Relaxed structures from a DFT study of P substituting for Cu at the coincidence interface of Al-terminated θ-CuAl2(001) with two sheets of graphene

They can include metastable forms and reference structures, such as a clean host or a free molecule. Learned potentials proposed many of the starting structures, and made any amorphous part.

A periodic cell (Al60C80Cu29P), relaxed in r2SCAN+rVV10 with the first 58 atoms held:
170
Lattice="5.9905 5.9905 0 -11.981 5.9905 0 -0.4196 -0.4196 19.7198" pbc="T T T"
C -1.664 1.918 14.944
C -3.055 2.309 14.935
C 0.729 2.502 14.941
C -0.66 2.914 14.92
C -5.859 3.106 14.927
C -7.25 3.51 14.918
C -1.061 4.307 14.917
C -2.451 4.716 14.936
C -7.655 4.902 14.927
C -9.041 5.315 14.938
C -0.06 5.302 14.94
C -5.254 5.507 14.93
C 3.722 5.499 14.941
C 2.335 5.91 14.925
C -2.864 6.102 14.932
C -4.254 6.506 14.918
C -9.45 6.704 14.92
C -10.842 7.105 14.925
C 1.934 7.302 14.92
C -8.452 7.706 14.935
C 0.545 7.71 14.938
C -4.659 7.897 14.932
C -6.044 8.309 14.936
C -2.257 8.504 14.942
C -8.843 9.097 14.944
C -6.454 9.7 14.917
C -7.846 10.1 14.92
C -5.459 10.701 14.94
C -1.261 0.516 14.996
C 1.737 3.51 14.996
C -3.456 3.708 14.985
C -4.858 4.113 14.963
C 1.332 4.911 14.953
C -6.648 5.902 14.963
C -11.84 6.102 14.953
C -0.46 6.701 14.998
C -1.862 7.109 14.981
C -7.053 7.305 14.985
C -3.652 8.898 14.981
C -4.059 10.301 14.998
Cu -1.098 0.675 17.244
Cu 1.895 3.673 17.244
Cu -3.961 3.789 17.232
Cu -6.971 6.799 17.232
Cu -0.973 6.787 17.231
Cu -3.974 9.788 17.231
Al -3.086 1.701 18.49
Al -6.033 2.825 18.484
Al -0.11 2.755 18.494
Al -7.935 4.728 18.484
Al -1.942 4.727 18.487
Al 3.975 4.66 18.494
Al -10.982 5.792 18.486
Al -4.933 5.828 18.483
Al 1.022 5.769 18.486
Al -9.06 7.675 18.49
Al -3.03 7.73 18.478
Al -6.034 8.819 18.487
Al 1.43 2.108 1.096
Al -1.548 3.211 1.093
Al -5.631 5.133 1.077
Al 0.34 5.108 1.099
Al -8.634 6.23 1.092
Al -2.64 6.226 1.092
Al 3.333 6.204 1.096
Al -4.529 8.127 1.092
Al 1.464 8.119 1.092
Al -7.542 9.223 1.09
Al -1.532 9.226 1.097
Al -5.642 11.106 1.101
Cu -0.608 1.168 2.299
Cu -3.587 4.176 2.268
Cu 2.388 4.16 2.274
Cu -6.587 7.18 2.263
Cu -0.587 7.163 2.268
Cu -3.591 10.169 2.27
Al -5.624 3.22 3.445
Al -7.544 5.128 3.443
Al -4.548 6.198 3.441
Al -2.633 8.14 3.443
Al -2.62 2.141 3.469
Al 0.356 3.193 3.474
Al -1.553 5.124 3.462
Al 4.425 5.138 3.473
Al -10.562 6.203 3.469
Al 1.452 6.218 3.465
Al -8.639 8.11 3.463
Al -5.627 9.215 3.461
Cu -6.569 7.152 4.629
Cu -0.617 7.184 4.634
Cu -0.6 1.172 4.734
Cu -3.595 4.178 4.668
Cu 2.394 4.169 4.663
Cu -3.586 10.156 4.669
Al -4.555 2.119 5.8
Al 1.441 2.126 5.809
Al -1.536 3.206 5.82
Al -5.645 5.114 5.804
Al 0.358 5.141 5.801
Al -8.622 6.224 5.799
Al -2.642 6.216 5.827
Al 3.35 6.215 5.81
Al -4.546 8.117 5.824
Al -7.546 9.191 5.798
Al -1.541 9.219 5.813
Al -5.648 11.119 5.817
Cu -3.569 4.138 7.12
Cu 2.4 4.173 7.12
Cu -6.582 7.162 7.078
Cu -0.609 7.172 7.084
Cu -3.614 10.194 7.122
Al -2.772 2.04 8.106
Al -5.668 3.245 8.066
Al 0.32 3.334 8.11
Al 4.488 5 8.104
Al -7.504 5.1 8.064
Al -1.539 5.134 8.098
Al -4.506 6.219 8.065
Al 1.398 6.202 8.11
Al -10.415 6.3 8.1
Al -8.594 8.127 8.103
Al -2.7 8.099 8.06
Al -5.637 9.187 8.103
P -0.604 1.176 8.717
C -7.164 3.571 11.649
C -8.556 3.975 11.648
C -4.768 4.169 11.649
C -3.765 5.172 11.646
C -1.368 5.772 11.647
C -6.565 5.966 11.646
C -7.957 6.37 11.648
C 1.028 6.37 11.649
C -4.169 6.565 11.644
C -5.561 6.969 11.641
C -1.773 7.165 11.646
C -3.165 7.569 11.648
C 0.623 7.764 11.645
C -0.77 8.168 11.644
C -5.966 8.363 11.643
C -3.569 8.962 11.648
C -4.963 9.367 11.648
C -1.174 0.575 11.739
C -2.565 0.978 11.703
C -0.17 1.579 11.742
C -2.97 2.371 11.675
C -4.364 2.776 11.65
C -0.574 2.97 11.71
C -1.966 3.374 11.678
C 1.822 3.57 11.672
C 0.428 3.974 11.677
C -6.161 4.573 11.651
C 2.825 4.573 11.667
C -2.371 4.768 11.651
C -8.961 5.368 11.652
C 0.025 5.367 11.656
C -10.355 5.773 11.676
C 2.422 5.966 11.67
C -10.759 7.166 11.709
C -8.362 7.764 11.653
C -9.757 8.168 11.677
C -7.359 8.767 11.651
C -7.763 10.161 11.67
C -5.368 10.76 11.676
C -6.76 11.164 11.703
Cu -1.041 0.731 19.617
Cu 1.95 3.728 19.608
Cu -4 3.766 19.595
Cu -6.997 6.768 19.596
Cu -1.003 6.758 19.602
Cu -3.995 9.755 19.598

A periodic cell (Al60C80Cu29P), relaxed in r2SCAN+rVV10 with the first 58 atoms held:
170
Lattice="5.9905 5.9905 0 -11.981 5.9905 0 -0.4196 -0.4196 19.7198" pbc="T T T"
C -1.664 1.918 14.944
C -3.055 2.309 14.935
C 0.729 2.502 14.941
C -0.66 2.914 14.92
C -5.859 3.106 14.927
C -7.25 3.51 14.918
C -1.061 4.307 14.917
C -2.451 4.716 14.936
C -7.655 4.902 14.927
C -9.041 5.315 14.938
C -0.06 5.302 14.94
C -5.254 5.507 14.93
C 3.722 5.499 14.941
C 2.335 5.91 14.925
C -2.864 6.102 14.932
C -4.254 6.506 14.918
C -9.45 6.704 14.92
C -10.842 7.105 14.925
C 1.934 7.302 14.92
C -8.452 7.706 14.935
C 0.545 7.71 14.938
C -4.659 7.897 14.932
C -6.044 8.309 14.936
C -2.257 8.504 14.942
C -8.843 9.097 14.944
C -6.454 9.7 14.917
C -7.846 10.1 14.92
C -5.459 10.701 14.94
C -1.261 0.516 14.996
C 1.737 3.51 14.996
C -3.456 3.708 14.985
C -4.858 4.113 14.963
C 1.332 4.911 14.953
C -6.648 5.902 14.963
C -11.84 6.102 14.953
C -0.46 6.701 14.998
C -1.862 7.109 14.981
C -7.053 7.305 14.985
C -3.652 8.898 14.981
C -4.059 10.301 14.998
Cu -1.098 0.675 17.244
Cu 1.895 3.673 17.244
Cu -3.961 3.789 17.232
Cu -6.971 6.799 17.232
Cu -0.973 6.787 17.231
Cu -3.974 9.788 17.231
Al -3.086 1.701 18.49
Al -6.033 2.825 18.484
Al -0.11 2.755 18.494
Al -7.935 4.728 18.484
Al -1.942 4.727 18.487
Al 3.975 4.66 18.494
Al -10.982 5.792 18.486
Al -4.933 5.828 18.483
Al 1.022 5.769 18.486
Al -9.06 7.675 18.49
Al -3.03 7.73 18.478
Al -6.034 8.819 18.487
Al 1.444 2.103 1.099
Al -1.546 3.216 1.088
Al -5.629 5.136 1.082
Al 0.339 5.118 1.098
Al -8.621 6.225 1.089
Al -2.644 6.234 1.092
Al 3.325 6.202 1.099
Al -4.536 8.125 1.087
Al 1.46 8.126 1.092
Al -7.543 9.208 1.092
Al -1.531 9.236 1.099
Al -5.644 11.091 1.098
Cu -0.604 1.159 2.269
Cu -3.591 4.179 2.267
Cu 2.391 4.16 2.275
Cu -6.581 7.171 2.29
Cu -0.595 7.179 2.268
Cu -3.586 10.168 2.268
Al -2.639 2.147 3.444
Al 0.356 3.212 3.449
Al -1.555 5.129 3.445
Al 1.44 6.192 3.448
Al -5.626 3.222 3.463
Al -7.543 5.146 3.466
Al 4.429 5.114 3.466
Al -10.53 6.221 3.462
Al -4.564 6.206 3.463
Al -8.605 8.129 3.468
Al -2.643 8.116 3.46
Al -5.623 9.192 3.465
Cu -0.62 1.187 4.632
Cu -0.577 7.151 4.635
Cu -3.586 4.167 4.666
Cu 2.391 4.173 4.674
Cu -6.586 7.167 4.728
Cu -3.589 10.163 4.657
Al -4.546 2.127 5.828
Al 1.431 2.116 5.801
Al -1.539 3.228 5.806
Al -5.653 5.124 5.801
Al 0.348 5.114 5.816
Al -8.63 6.216 5.801
Al -2.629 6.223 5.801
Al 3.345 6.215 5.829
Al -4.545 8.119 5.798
Al -7.523 9.198 5.818
Al -1.556 9.187 5.799
Al -5.628 11.129 5.795
Cu -0.609 1.18 7.079
Cu 2.424 4.137 7.129
Cu -3.615 4.205 7.12
Cu -0.59 7.16 7.089
Cu -3.588 10.163 7.113
Al -2.684 2.123 8.068
Al -5.649 3.207 8.094
Al 0.327 3.235 8.073
Al -7.498 5.016 8.102
Al -1.511 5.09 8.065
Al 4.465 5.129 8.089
Al -10.6 6.182 8.117
Al 1.496 6.23 8.071
Al -4.44 6.307 8.074
Al -8.77 8.009 8.082
Al -2.607 8.129 8.103
Al -5.658 9.313 8.11
P -6.598 7.174 8.733
C -0.313 1.455 11.64
C -1.706 1.859 11.639
C 0.691 2.458 11.647
C -4.506 2.654 11.649
C -2.11 3.253 11.642
C 0.286 3.851 11.644
C -1.107 4.256 11.644
C 1.29 4.854 11.643
C -1.511 5.649 11.644
C 0.886 6.248 11.637
C -0.508 6.653 11.639
C 3.281 6.847 11.646
C 1.889 7.251 11.645
C -0.912 8.045 11.644
C -5.899 3.059 11.653
C -3.503 3.657 11.653
C -6.303 4.452 11.683
C 2.682 4.45 11.657
C -7.696 4.856 11.685
C -3.907 5.05 11.673
C -5.3 5.455 11.707
C 3.686 5.454 11.653
C -10.496 5.649 11.66
C -11.89 6.052 11.65
C -2.904 6.053 11.667
C -8.101 6.249 11.718
C -9.492 6.652 11.684
C -5.704 6.847 11.742
C -7.098 7.252 11.75
C -3.309 7.445 11.676
C -4.701 7.848 11.708
C -9.897 8.045 11.674
C -2.305 8.449 11.654
C -7.501 8.644 11.722
C -8.894 9.048 11.684
C -5.105 9.242 11.682
C -6.499 9.646 11.691
C -2.709 9.843 11.663
C -4.102 10.246 11.665
C -6.902 11.039 11.662
Cu -1.039 0.726 19.608
Cu 1.948 3.728 19.607
Cu -3.996 3.766 19.594
Cu -6.995 6.763 19.604
Cu -1.008 6.767 19.601
Cu -3.997 9.755 19.599

A periodic cell (Al60C80Cu30), relaxed in r2SCAN+rVV10 with the first 58 atoms held:
170
Lattice="5.9905 5.9905 0 -11.981 5.9905 0 -0.4196 -0.4196 19.7198" pbc="T T T"
C -1.664 1.918 14.944
C -3.055 2.309 14.935
C 0.729 2.502 14.941
C -0.66 2.914 14.92
C -5.859 3.106 14.927
C -7.25 3.51 14.918
C -1.061 4.307 14.917
C -2.451 4.716 14.936
C -7.655 4.902 14.927
C -9.041 5.315 14.938
C -0.06 5.302 14.94
C -5.254 5.507 14.93
C 3.722 5.499 14.941
C 2.335 5.91 14.925
C -2.864 6.102 14.932
C -4.254 6.506 14.918
C -9.45 6.704 14.92
C -10.842 7.105 14.925
C 1.934 7.302 14.92
C -8.452 7.706 14.935
C 0.545 7.71 14.938
C -4.659 7.897 14.932
C -6.044 8.309 14.936
C -2.257 8.504 14.942
C -8.843 9.097 14.944
C -6.454 9.7 14.917
C -7.846 10.1 14.92
C -5.459 10.701 14.94
C -1.261 0.516 14.996
C 1.737 3.51 14.996
C -3.456 3.708 14.985
C -4.858 4.113 14.963
C 1.332 4.911 14.953
C -6.648 5.902 14.963
C -11.84 6.102 14.953
C -0.46 6.701 14.998
C -1.862 7.109 14.981
C -7.053 7.305 14.985
C -3.652 8.898 14.981
C -4.059 10.301 14.998
Cu -1.098 0.675 17.244
Cu 1.895 3.673 17.244
Cu -3.961 3.789 17.232
Cu -6.971 6.799 17.232
Cu -0.973 6.787 17.231
Cu -3.974 9.788 17.231
Al -3.086 1.701 18.49
Al -6.033 2.825 18.484
Al -0.11 2.755 18.494
Al -7.935 4.728 18.484
Al -1.942 4.727 18.487
Al 3.975 4.66 18.494
Al -10.982 5.792 18.486
Al -4.933 5.828 18.483
Al 1.022 5.769 18.486
Al -9.06 7.675 18.49
Al -3.03 7.73 18.478
Al -6.034 8.819 18.487
Al 1.434 2.11 1.113
Al -1.546 3.214 1.101
Al -5.629 5.134 1.088
Al 0.342 5.12 1.109
Al -8.629 6.228 1.099
Al -2.637 6.229 1.1
Al 3.329 6.205 1.113
Al -4.53 8.126 1.1
Al 1.459 8.124 1.1
Al -7.544 9.213 1.099
Al -1.533 9.226 1.106
Al -5.644 11.106 1.11
Cu -0.609 1.17 2.302
Cu -3.586 4.178 2.286
Cu 2.388 4.163 2.299
Cu -6.583 7.174 2.283
Cu -0.59 7.173 2.287
Cu -3.589 10.171 2.288
Al -2.63 2.142 3.481
Al -5.619 3.212 3.473
Al 0.362 3.2 3.493
Al -7.549 5.142 3.471
Al -1.556 5.139 3.474
Al 4.42 5.136 3.492
Al -10.552 6.205 3.481
Al -4.553 6.207 3.465
Al 1.436 6.203 3.477
Al -8.621 8.13 3.475
Al -2.626 8.137 3.467
Al -5.624 9.206 3.472
Cu -0.6 1.175 4.705
Cu -3.59 4.175 4.681
Cu 2.394 4.171 4.697
Cu -6.585 7.17 4.676
Cu -0.599 7.173 4.68
Cu -3.591 10.165 4.684
Al -4.539 2.123 5.84
Al -5.643 5.12 5.83
Al 0.342 5.125 5.843
Al -8.637 6.227 5.837
Al -2.648 6.222 5.836
Al -4.538 8.116 5.833
Al -7.529 9.218 5.841
Al -1.54 9.222 5.838
Al 1.447 2.128 5.866
Al -1.544 3.226 5.855
Al 3.344 6.215 5.866
Al -5.638 11.112 5.856
Cu -3.593 4.172 7.128
Cu -6.585 7.167 7.12
Cu -0.604 7.178 7.126
Cu -3.588 10.165 7.131
Cu -0.598 1.18 7.169
Cu 2.4 4.175 7.152
Al -2.704 2.086 8.095
Al -5.668 3.258 8.089
Al 0.299 3.288 8.097
Al -7.506 5.103 8.091
Al -1.541 5.125 8.108
Al 4.503 5.062 8.097
Al -4.519 6.238 8.086
Al 1.449 6.239 8.11
Al -10.48 6.253 8.101
Al -8.644 8.092 8.103
Al -2.689 8.081 8.078
Al -5.64 9.213 8.11
C -1.309 0.555 11.619
C 1.087 1.155 11.613
C -0.306 1.558 11.617
C 2.09 2.157 11.617
C -3.106 2.351 11.61
C -4.5 2.756 11.609
C -0.71 2.95 11.615
C -2.102 3.355 11.609
C -7.299 3.55 11.625
C 1.687 3.55 11.62
C 0.294 3.954 11.618
C -4.904 4.149 11.618
C 4.082 4.149 11.614
C -6.296 4.553 11.627
C 2.69 4.553 11.617
C -2.507 4.747 11.606
C -3.9 5.152 11.613
C 5.086 5.152 11.615
C -9.096 5.346 11.609
C -0.11 5.346 11.613
C -10.489 5.751 11.606
C -1.503 5.751 11.607
C -6.7 5.945 11.619
C 2.287 5.945 11.615
C -8.093 6.35 11.61
C 0.893 6.35 11.607
C -4.304 6.545 11.618
C -5.697 6.949 11.614
C 3.289 6.948 11.618
C -1.908 7.145 11.618
C -3.3 7.549 11.623
C -8.498 7.743 11.609
C 0.488 7.744 11.609
C -0.905 8.148 11.617
C -6.102 8.342 11.607
C -7.494 8.747 11.609
C -3.704 8.941 11.618
C -5.098 9.346 11.607
C -2.701 9.944 11.618
C -5.502 10.739 11.611
Cu -1.041 0.731 19.622
Cu 1.95 3.729 19.621
Cu -3.997 3.766 19.607
Cu -6.994 6.763 19.604
Cu -1.005 6.763 19.61
Cu -3.998 9.756 19.61

A slab (Al60C80Cu29P), relaxed in r2SCAN+rVV10 with the first 58 atoms held:
170
Lattice="5.9905 5.9905 0 -11.981 5.9905 0 0 0 29.23" pbc="T T F"
C -1.664 1.918 9.841
C -3.055 2.309 9.832
C 0.729 2.502 9.838
C -0.66 2.914 9.816
C -5.859 3.106 9.823
C -1.061 4.307 9.814
C -2.451 4.716 9.832
C -7.655 4.902 9.823
C 1.332 4.911 9.85
C -9.041 5.315 9.835
C -0.06 5.302 9.836
C -5.254 5.507 9.826
C 3.722 5.499 9.838
C 2.335 5.91 9.822
C -11.84 6.102 9.85
C -2.864 6.102 9.829
C -4.254 6.506 9.815
C -9.45 6.704 9.817
C -10.842 7.105 9.822
C 1.934 7.302 9.817
C -8.452 7.706 9.832
C 0.545 7.71 9.835
C -4.659 7.897 9.829
C -6.044 8.309 9.832
C -2.257 8.504 9.838
C -8.843 9.097 9.841
C -1.26 9.5 9.814
C -6.454 9.7 9.814
C -7.846 10.1 9.816
C -5.459 10.701 9.836
C 1.737 3.51 9.893
C -3.456 3.708 9.882
C -4.858 4.113 9.86
C -6.648 5.902 9.86
C 4.729 6.506 9.893
C -0.46 6.701 9.895
C -1.862 7.109 9.878
C -7.053 7.305 9.882
C -3.652 8.898 9.878
C -4.059 10.301 9.895
Cu -1.098 0.675 12.141
Cu 1.895 3.673 12.141
Cu -3.961 3.789 12.129
Cu -6.971 6.799 12.129
Cu -0.973 6.787 12.128
Cu -3.974 9.788 12.128
Al -3.086 1.701 13.387
Al -0.11 2.755 13.391
Al -7.935 4.728 13.38
Al -1.942 4.727 13.384
Al 3.975 4.66 13.391
Al -10.982 5.792 13.383
Al -4.933 5.828 13.38
Al 1.022 5.769 13.383
Al -9.06 7.675 13.387
Al -3.03 7.73 13.375
Al -6.034 8.819 13.384
Al -0.043 8.815 13.38
C 1.139 1.154 6.486
C -0.255 1.558 6.487
C 2.141 2.156 6.487
C -3.054 2.352 6.486
C -4.448 2.756 6.486
C -0.658 2.951 6.486
C -2.052 3.355 6.485
C 1.738 3.55 6.488
C 0.344 3.954 6.487
C -4.852 4.149 6.487
C 4.134 4.149 6.486
C -6.245 4.553 6.486
C 2.741 4.553 6.487
C -2.456 4.748 6.486
C -3.849 5.152 6.486
C 5.137 5.152 6.487
C -9.045 5.347 6.486
C -0.059 5.347 6.487
C -10.438 5.751 6.485
C -1.453 5.751 6.487
C -6.649 5.946 6.487
C 2.337 5.946 6.486
C -8.042 6.35 6.486
C 0.944 6.35 6.486
C -4.253 6.545 6.486
C 4.733 6.545 6.488
C -5.646 6.949 6.486
C 3.34 6.949 6.487
C -1.856 7.144 6.488
C -3.25 7.548 6.488
C -8.446 7.744 6.486
C 0.54 7.744 6.486
C -0.854 8.147 6.487
C -6.05 8.343 6.486
C -7.443 8.746 6.485
C -3.654 8.942 6.488
C -5.047 9.345 6.487
C -1.257 9.541 6.486
C -2.651 9.944 6.487
C -5.451 10.739 6.487
Cu -1.041 0.732 14.52
Cu 1.951 3.73 14.522
Cu -3.997 3.763 14.498
Cu -6.995 6.767 14.497
Cu -1.005 6.76 14.502
Cu -3.998 9.759 14.502
Al 1.006 1.69 15.726
Al -1.97 2.786 15.717
Al -6.042 4.711 15.691
Al -0.082 4.694 15.718
Al -9.052 5.811 15.705
Al -3.061 5.803 15.705
Al 2.917 5.785 15.726
Al -4.947 7.712 15.704
Al 1.041 7.701 15.706
Al -7.959 8.8 15.708
Al -1.959 8.809 15.711
Al -6.06 10.694 15.725
Cu -1.029 0.749 16.938
Cu 1.968 3.742 16.917
Cu -4.003 3.752 16.901
Cu -7 6.754 16.885
Cu -1.015 6.752 16.89
Cu -4.013 9.756 16.904
Al -3.04 1.715 18.111
Al -0.06 2.775 18.123
Al -7.969 4.716 18.076
Al -1.977 4.72 18.09
Al 4.002 4.718 18.122
Al -10.983 5.79 18.113
Al -4.966 5.776 18.073
Al 1.01 5.79 18.101
Al -9.038 7.702 18.098
Al -3.055 7.725 18.075
Al -6.043 8.783 18.087
Al -0.05 8.787 18.077
Cu -4.009 3.756 19.304
Cu 1.973 3.751 19.317
Cu -6.988 6.731 19.261
Cu -1.038 6.77 19.268
Cu -4.013 9.742 19.308
Cu -1.021 0.754 19.4
Al -1.932 2.817 20.446
Al -6.061 4.697 20.447
Al -9.048 5.804 20.44
Al 1.02 7.695 20.442
Al 1.025 1.709 20.461
Al -0.039 4.748 20.462
Al -3.049 5.79 20.481
Al 2.925 5.796 20.459
Al -4.978 7.705 20.477
Al -7.99 8.751 20.456
Al -1.969 8.8 20.46
Al -6.092 10.678 20.45
Cu -7.01 6.737 21.719
Cu -1.021 6.76 21.731
Cu -3.974 3.71 21.758
Cu 1.977 3.755 21.79
Cu -4.054 9.785 21.763
Al -3.006 1.616 22.734
Al -7.944 4.681 22.711
Al -1.878 4.658 22.704
Al -4.925 5.792 22.71
Al -11.001 5.896 22.733
Al 1.05 5.853 22.731
Al -9.069 7.654 22.733
Al -3.125 7.687 22.707
Al -6.147 8.829 22.705
Al -0.088 8.827 22.708
Al -0.106 2.749 22.771
Al 4.064 4.75 22.77
P -1.017 0.754 23.875

A slab (Al60C80Cu30), relaxed in r2SCAN+rVV10 with the first 58 atoms held:
170
Lattice="5.9905 5.9905 0 -11.981 5.9905 0 0 0 29.23" pbc="T T F"
C -1.664 1.918 9.841
C -3.055 2.309 9.832
C 0.729 2.502 9.838
C -0.66 2.914 9.816
C -5.859 3.106 9.823
C -1.061 4.307 9.814
C -2.451 4.716 9.832
C -7.655 4.902 9.823
C 1.332 4.911 9.85
C -9.041 5.315 9.835
C -0.06 5.302 9.836
C -5.254 5.507 9.826
C 3.722 5.499 9.838
C 2.335 5.91 9.822
C -11.84 6.102 9.85
C -2.864 6.102 9.829
C -4.254 6.506 9.815
C -9.45 6.704 9.817
C -10.842 7.105 9.822
C 1.934 7.302 9.817
C -8.452 7.706 9.832
C 0.545 7.71 9.835
C -4.659 7.897 9.829
C -6.044 8.309 9.832
C -2.257 8.504 9.838
C -8.843 9.097 9.841
C -1.26 9.5 9.814
C -6.454 9.7 9.814
C -7.846 10.1 9.816
C -5.459 10.701 9.836
C 1.737 3.51 9.893
C -3.456 3.708 9.882
C -4.858 4.113 9.86
C -6.648 5.902 9.86
C 4.729 6.506 9.893
C -0.46 6.701 9.895
C -1.862 7.109 9.878
C -7.053 7.305 9.882
C -3.652 8.898 9.878
C -4.059 10.301 9.895
Cu -1.098 0.675 12.141
Cu 1.895 3.673 12.141
Cu -3.961 3.789 12.129
Cu -6.971 6.799 12.129
Cu -0.973 6.787 12.128
Cu -3.974 9.788 12.128
Al -3.086 1.701 13.387
Al -0.11 2.755 13.391
Al -7.935 4.728 13.38
Al -1.942 4.727 13.384
Al 3.975 4.66 13.391
Al -10.982 5.792 13.383
Al -4.933 5.828 13.38
Al 1.022 5.769 13.383
Al -9.06 7.675 13.387
Al -3.03 7.73 13.375
Al -6.034 8.819 13.384
Al -0.043 8.815 13.38
C 1.039 1.144 6.482
C -0.355 1.548 6.483
C 2.041 2.146 6.483
C -3.155 2.342 6.483
C -4.548 2.746 6.483
C -0.758 2.941 6.482
C -2.152 3.345 6.482
C 1.638 3.54 6.484
C 0.244 3.944 6.483
C -4.952 4.139 6.483
C 4.034 4.139 6.482
C -6.345 4.543 6.483
C 2.64 4.543 6.483
C -2.556 4.738 6.483
C -3.949 5.142 6.483
C 5.037 5.142 6.483
C -9.145 5.337 6.483
C -0.159 5.337 6.483
C -10.539 5.741 6.482
C -1.553 5.741 6.483
C -6.749 5.936 6.483
C 2.237 5.936 6.482
C -8.142 6.34 6.482
C 0.843 6.34 6.482
C -4.353 6.535 6.483
C 4.633 6.535 6.484
C -5.746 6.939 6.483
C 3.239 6.939 6.483
C -1.957 7.134 6.484
C -3.35 7.538 6.484
C -8.546 7.734 6.482
C 0.44 7.734 6.483
C -0.954 8.137 6.483
C -6.15 8.333 6.483
C -7.543 8.736 6.482
C -3.754 8.932 6.485
C -5.147 9.335 6.483
C -1.357 9.531 6.482
C -2.751 9.934 6.483
C -5.551 10.729 6.483
Cu -1.041 0.731 14.518
Cu 1.951 3.73 14.52
Cu -3.998 3.766 14.507
Cu -6.995 6.763 14.504
Cu -1.005 6.763 14.51
Cu -3.997 9.755 14.511
Al 1.015 1.689 15.718
Al -1.968 2.794 15.708
Al -6.048 4.715 15.697
Al -0.078 4.702 15.717
Al -9.046 5.807 15.71
Al -3.055 5.809 15.711
Al 2.909 5.787 15.718
Al -4.951 7.705 15.71
Al 1.036 7.705 15.711
Al -7.963 8.791 15.706
Al -1.953 8.804 15.716
Al -6.062 10.686 15.716
Cu -1.028 0.75 16.916
Cu 1.969 3.743 16.916
Cu -4.007 3.759 16.909
Cu -7.002 6.753 16.905
Cu -1.011 6.753 16.911
Cu -4.007 9.749 16.912
Al -3.047 1.725 18.095
Al -0.058 2.781 18.103
Al -7.97 4.722 18.095
Al -1.979 4.722 18.097
Al 4.002 4.714 18.102
Al -10.974 5.781 18.095
Al -4.976 5.785 18.088
Al 1.012 5.782 18.094
Al -9.036 7.712 18.092
Al -3.042 7.717 18.091
Al -6.038 8.781 18.095
Al -0.047 8.781 18.096
Cu -1.018 0.754 19.315
Cu -4.01 3.754 19.306
Cu 1.975 3.751 19.311
Cu -7.005 6.75 19.302
Cu -1.016 6.751 19.308
Cu -4.01 9.745 19.309
Al 1.03 1.705 20.48
Al -1.961 2.803 20.476
Al -6.062 4.701 20.467
Al -0.075 4.702 20.475
Al -9.054 5.804 20.472
Al -3.065 5.801 20.474
Al 2.925 5.8 20.48
Al -4.958 7.695 20.472
Al 1.032 7.696 20.475
Al -7.951 8.797 20.469
Al -1.961 8.797 20.477
Al -6.06 10.691 20.479
Cu -7.006 6.748 21.748
Cu -1.014 0.757 21.765
Cu -4.012 3.752 21.751
Cu 1.978 3.755 21.755
Cu -1.02 6.751 21.757
Cu -4.011 9.744 21.755
Al -3.096 1.679 22.72
Al -0.097 2.836 22.722
Al -7.929 4.68 22.721
Al -1.94 4.677 22.72
Al 4.056 4.668 22.722
Al -10.906 5.833 22.716
Al -4.939 5.816 22.72
Al 1.056 5.826 22.72
Al -9.072 7.682 22.721
Al -3.104 7.664 22.715
Al -6.083 8.815 22.721
Al -0.098 8.826 22.719
